Relaxed crystal structures

Ca4Hf4O11 (Pm), relaxed in r2SCAN:
{"group": "Pm", "cell": {"a": 5.575, "b": 7.962, "c": 5.728, "beta": 89.97}, "sites": [["Ca", "1a", 0, 0, 0], ["Ca", "1a", 0.4799, 0, 0.4953], ["Ca", "1b", 0.4967, 0.5, 0.5778], ["Ca", "1b", 0.9656, 0.5, 0.0968], ["Hf", "2c", 0.4896, 0.2503, 0.0442], ["Hf", "2c", 0.989, 0.2503, 0.547], ["O", "1a", 0.5932, 0, 0.0866], ["O", "1a", 0.8892, 0, 0.5868], ["O", "1b", 0.0859, 0.5, 0.5077], ["O", "2c", 0.1902, 0.1968, 0.2475], ["O", "2c", 0.293, 0.1988, 0.7482], ["O", "2c", 0.69, 0.2998, 0.344], ["O", "2c", 0.789, 0.3025, 0.8454]]}
